Relaxed structures: Si0.46875Ge0.53125/Si0.15625Ge0.84375 on Si(110)

Each layer is strained to the substrate's lattice, and an alloy is one quasirandom cell.

A superlattice of the two layers (Ge88Si40), relaxed in r2SCAN:
128
Lattice="7.682 0 0 0 10.864 0 0 0 31.9642" pbc="T T T"
Ge 0.011 0.027 0.988
Ge 3.828 0.042 1.026
Ge 1.92 4.077 0.956
Ge 5.762 4.108 1.011
Si 0.011 5.462 1.03
Si 3.831 5.452 1
Ge 5.759 9.492 0.996
Ge 1.921 9.46 1.056
Ge 0 1.354 3.005
Si 3.838 1.355 2.995
Ge 1.948 2.749 3
Ge 5.731 2.749 3.022
Si 0.029 6.746 2.995
Ge 3.811 6.746 3.007
Si 1.894 8.126 3.031
Ge 5.79 8.131 3.006
Si 0.01 5.42 4.935
Ge 3.829 10.836 4.926
Si 1.919 4.081 4.977
Si 5.761 4.116 4.965
Si 3.829 5.419 5
Si 1.921 9.437 4.97
Si 5.761 9.485 4.959
Ge 0.012 10.835 4.998
Si 0.029 1.369 6.924
Ge 3.813 1.369 6.914
Si 1.893 2.744 6.901
Ge 5.792 2.746 6.906
Ge 0.025 6.754 6.921
Si 3.814 6.753 6.929
Si 1.947 8.132 6.913
Ge 5.73 8.133 6.904
Ge 0.015 0.032 8.887
Ge 3.827 0.032 8.935
Ge 1.919 4.076 8.885
Ge 5.761 4.112 8.913
Si 0.012 5.467 8.932
Si 3.828 5.467 8.887
Ge 1.921 9.436 8.914
Ge 5.761 9.487 8.91
Ge 0.003 1.349 10.919
Si 3.835 1.351 10.901
Ge 1.949 2.75 10.926
Ge 5.73 2.748 10.923
Si 0.031 6.747 10.896
Ge 3.81 6.744 10.909
Si 1.893 8.13 10.913
Ge 5.792 8.129 10.921
Si 0.011 5.418 12.833
Ge 3.83 10.835 12.831
Si 1.917 4.079 12.904
Si 5.763 4.114 12.867
Si 3.829 5.42 12.908
Si 1.921 9.437 12.854
Si 5.763 9.486 12.871
Ge 0.013 10.836 12.917
Ge 3.816 1.378 14.811
Si 1.889 2.738 14.828
Ge 5.797 2.742 14.806
Ge 0.025 6.754 14.814
Si 3.816 6.763 14.837
Si 1.943 8.134 14.797
Ge 5.737 8.14 14.819
Si 0.027 1.354 14.862
Si 0.014 0.038 16.793
Ge 3.831 0.029 16.815
Ge 1.92 4.078 16.807
Ge 5.76 4.11 16.808
Si 0.009 5.452 16.81
Si 3.83 5.464 16.786
Ge 1.895 9.485 16.762
Ge 5.79 9.517 16.815
Ge 0.011 1.327 18.797
Ge 3.832 1.351 18.836
Ge 5.767 2.745 18.813
Ge 0.009 6.74 18.809
Ge 3.832 6.745 18.795
Ge 1.916 8.172 18.802
Ge 5.766 8.159 18.827
Ge 1.916 2.773 18.864
Ge 0.002 0.032 20.85
Ge 5.767 4.05 20.847
Ge 3.811 5.429 20.849
Ge 1.919 9.478 20.841
Ge 3.839 0.029 20.859
Si 1.915 4.036 20.886
Ge 0.031 5.433 20.858
Ge 5.763 9.481 20.857
Ge 0.032 1.352 22.892
Ge 3.81 1.378 22.872
Ge 5.767 2.747 22.881
Si 1.915 2.765 22.857
Ge 0.003 6.745 22.9
Ge 3.839 6.751 22.894
Ge 1.917 8.167 22.876
Ge 5.765 8.162 22.881
Si 0.01 0.033 24.875
Ge 3.832 0.039 24.888
Ge 1.921 4.078 24.859
Ge 5.761 4.104 24.888
Si 0.007 5.447 24.89
Si 3.834 5.448 24.881
Ge 1.895 9.51 24.889
Ge 5.787 9.522 24.885
Ge 0.008 1.329 26.866
Ge 3.835 1.355 26.913
Ge 5.769 2.745 26.895
Ge 1.914 2.771 26.919
Ge 0.008 6.739 26.89
Ge 3.833 6.747 26.874
Ge 1.917 8.168 26.903
Ge 5.765 8.16 26.897
Ge 0.002 0.031 28.913
Ge 3.839 0.03 28.938
Si 1.917 4.037 28.941
Ge 5.765 4.05 28.927
Ge 0.03 5.433 28.942
Ge 3.811 5.428 28.92
Ge 1.92 9.478 28.939
Ge 5.762 9.48 28.928
Ge 0.034 1.371 30.934
Si 1.92 2.773 30.914
Ge 5.759 8.154 30.948
Ge 3.807 1.369 30.959
Ge 5.762 2.751 30.964
Ge 0.004 6.745 30.988
Ge 3.837 6.74 30.966
Ge 1.922 8.163 30.974
